Relaxed structures: I4/mmm Ba2HfS4(110) on P42/mnm TiO2(110)

1 cell of Ba2HfS4(110) on 3 of TiO2(110), with [1-10] along [1-11]; the film is strained by +3.2% and +1.8% in the plane and −1.8% along its normal. The learned potential PET-MAD placed the film on the substrate, for up to three pairs of terminations. DFT then relaxed up to 6 Å on each side of the interface, with the rest of the substrate held and the rest of the film rigid, and the same atoms of each slab alone.

The interface (14 Ba, 7 Hf, 72 O, 28 S and 36 Ti atoms), relaxed in r2SCAN+rVV10:
157
Lattice="2.9574 6.4877 0 -5.9148 6.4877 0 0 0 56" pbc="T T F"
O -5.905 6.484 6.535
O -2.947 6.484 6.535
O 0.01 6.484 6.535
Ti -4.418 6.491 7.596
Ti -1.461 6.491 7.596
Ti 1.497 6.491 7.596
O -1.474 2.026 7.662
O -1.473 4.46 7.668
O 1.485 4.46 7.668
O -4.431 8.514 7.662
O -1.474 8.514 7.662
O -1.473 10.948 7.668
Ti -2.954 3.245 7.99
Ti 0.004 3.245 7.99
Ti -2.954 9.732 7.99
O 0 0.003 9.073
O -2.957 6.491 9.073
O 0 6.491 9.073
O 0 3.242 9.787
O -2.957 9.73 9.787
O 0 9.73 9.787
Ti -5.903 6.487 10.925
Ti -2.946 6.487 10.925
Ti 0.012 6.487 10.925
O -4.437 5.187 11.034
O -1.48 5.187 11.034
O 1.478 5.187 11.034
O -4.437 7.786 11.034
O -1.479 7.786 11.034
O 1.478 7.786 11.034
Ti -1.479 3.243 11.145
Ti 1.478 3.243 11.145
Ti -1.479 9.731 11.145
O -2.957 3.244 12.321
O 0 3.244 12.321
O -2.957 9.732 12.321
O 0 0 13.025
O -2.957 6.488 13.025
O 0 6.488 13.025
O -1.479 1.974 14.295
Ti -2.957 3.244 14.295
Ti 0 3.244 14.295
O -1.479 4.514 14.295
O 1.479 4.514 14.295
Ti -4.436 6.488 14.295
Ti -1.479 6.488 14.295
Ti 1.479 6.488 14.295
O -4.436 8.462 14.295
O -1.479 8.462 14.295
Ti -2.957 9.732 14.295
O -1.479 11.001 14.295
O 0 0 15.565
O -2.957 6.488 15.565
O 0 6.488 15.565
O -2.957 3.244 16.269
O 0 3.244 16.269
O -2.957 9.732 16.269
Ti 0 0 17.539
Ti -1.479 3.244 17.539
Ti 1.479 3.244 17.539
O -4.436 5.218 17.539
O -1.479 5.218 17.539
O 1.479 5.218 17.539
Ti -2.957 6.488 17.539
Ti 0 6.488 17.539
O -4.436 7.758 17.539
O -1.479 7.758 17.539
O 1.479 7.758 17.539
Ti -1.479 9.732 17.539
O -2.957 3.244 18.809
O 0 3.244 18.809
O -2.957 9.732 18.809
O 0 0 19.513
O -2.957 6.488 19.513
O 0 6.488 19.513
Ti -4.444 6.462 20.638
Ti -1.427 6.477 20.749
O -1.473 1.963 20.807
Ti -0.022 3.19 20.81
O -1.479 4.524 20.786
O 1.484 4.532 20.779
Ti 1.44 6.422 20.807
O -4.43 8.449 20.792
O -1.488 8.447 20.807
Ti -2.948 9.717 20.835
O -1.479 11.012 20.761
Ti -2.955 3.253 20.903
O -2.992 6.469 22.005
O -5.893 6.465 22.082
O -0.001 6.476 22.05
O 0.013 3.249 22.74
O -2.976 3.293 22.783
O -2.927 9.824 22.758
Ti -2.919 6.504 23.78
Ti -5.888 6.504 23.902
O -1.53 5.241 23.995
O -1.54 7.797 23.956
Ti -1.411 3.321 24.118
Ti 0.051 6.554 24.108
O -4.408 7.752 24.129
O 1.522 7.758 24.086
Ti -4.424 9.716 24.093
O 1.521 5.295 24.2
Ti -1.51 9.741 24.195
O -4.39 5.29 24.284
O 0.023 3.363 25.258
O -2.98 9.749 25.272
O 0.091 9.574 25.429
S -0.566 6.522 26.337
Hf 0.377 8.643 27.333
S -0.239 0.947 27.387
Ba 1.362 4.391 27.554
Ba -3.286 6.3 27.92
S -1.73 9.76 28.024
S -1.459 3.849 28.874
S -0.139 7.121 29.35
Hf -0.864 5.298 30.827
Ba -0.35 1.165 30.933
S 1.428 4.202 30.956
S -3.331 6.282 30.993
Ba -1.535 9.482 31.089
S -1.65 3.658 32.609
S -0.175 6.906 32.611
S -0.03 0.96 34.319
Ba 1.194 4.351 34.319
Ba -3.024 6.213 34.322
Hf 0.566 8.53 34.321
S -1.802 9.602 34.322
S -1.654 3.662 36.03
S -0.171 6.902 36.028
Ba -0.284 1.107 37.738
S 1.449 4.204 37.738
Hf -0.913 5.286 37.741
S -3.28 6.358 37.741
Ba -1.545 9.457 37.741
S -1.65 3.658 39.447
S -0.175 6.906 39.449
S -0.03 0.96 41.158
Ba 1.194 4.351 41.157
Ba -3.024 6.213 41.16
Hf 0.566 8.53 41.16
S -1.802 9.602 41.16
S -1.654 3.662 42.868
S -0.171 6.902 42.866
Ba -0.226 1.221 44.511
S 1.457 4.203 44.533
S -3.288 6.338 44.543
Ba -1.496 9.576 44.501
Hf -0.923 5.254 44.617
S -0.044 7.156 46.007
S -1.488 3.964 46.618
Ba 1.399 4.558 47.77
Ba -3.005 6.476 47.771
S -1.628 9.743 47.844
S -0.029 1.186 47.869
Hf 0.482 8.35 47.98
S -0.281 6.694 49.474

The strained slab of I4/mmm Ba2HfS4(110) alone (14 Ba, 7 Hf and 28 S atoms), relaxed in r2SCAN+rVV10:
49
Lattice="2.9574 6.4877 0 -5.9148 6.4877 0 0 0 38.4" pbc="T T F"
S -0.32 6.695 7.464
Hf 0.44 8.35 8.952
S -0.065 1.205 9.081
S -1.664 9.757 9.101
Ba 1.355 4.569 9.164
Ba -3.037 6.493 9.162
S -1.533 3.982 10.336
S -0.093 7.152 10.917
Hf -0.96 5.269 12.327
Ba -0.269 1.233 12.417
S 1.424 4.232 12.412
S -3.315 6.362 12.404
Ba -1.529 9.582 12.428
S -1.685 3.676 14.07
S -0.211 6.923 14.072
S -0.066 0.978 15.78
Ba 1.159 4.369 15.78
Ba -3.06 6.231 15.783
Hf 0.53 8.547 15.783
S -1.837 9.62 15.783
S -1.69 3.68 17.491
S -0.207 6.92 17.489
Ba -0.32 1.125 19.2
S 1.413 4.222 19.2
Hf -0.949 5.304 19.202
S -3.316 6.376 19.203
Ba -1.581 9.475 19.202
S -1.685 3.676 20.909
S -0.211 6.923 20.911
S -0.066 0.978 22.619
Ba 1.159 4.369 22.619
Ba -3.06 6.231 22.622
Hf 0.53 8.547 22.621
S -1.837 9.62 22.622
S -1.69 3.68 24.33
S -0.207 6.92 24.328
Ba -0.262 1.239 25.972
S 1.421 4.221 25.994
S -3.324 6.356 26.004
Ba -1.532 9.594 25.963
Hf -0.959 5.272 26.078
S -0.08 7.174 27.469
S -1.524 3.982 28.08
Ba 1.363 4.576 29.232
Ba -3.041 6.494 29.232
S -0.065 1.204 29.33
S -1.664 9.761 29.306
Hf 0.446 8.368 29.442
S -0.317 6.712 30.936
